Relaxed surfaces of SScAs (P3m1)

Miller indices refer to the conventional cell with roughly a = 3.7 Å, c = 26.4 Å. A slab's termination, or an adsorbate's site, needn't be the most stable one. Unless it was free, the lattice is the bulk crystal's, which may come from another functional.

A (0001) slab (5 As, 5 S and 5 Sc atoms), relaxed in r2SCAN with the first 9 atoms held:
15
Lattice="3.7115 0 0 -1.8557 3.2142 0 0 0 38.2687" pbc="T T F"
Sc 0 0 11.961
As 0 2.143 13.531
Sc 1.856 1.071 15.118
S 0 0 16.655
Sc 0 2.143 18.132
S 1.856 1.071 19.666
Sc 0 0 21.338
S 0 2.143 22.599
As 1.856 1.071 25.7
S 0 0 7.445
Sc 0 2.143 8.672
S 1.856 1.071 10.381
As 0 0 27.016
As 0 2.143 29.595
As 1.856 1.071 30.91
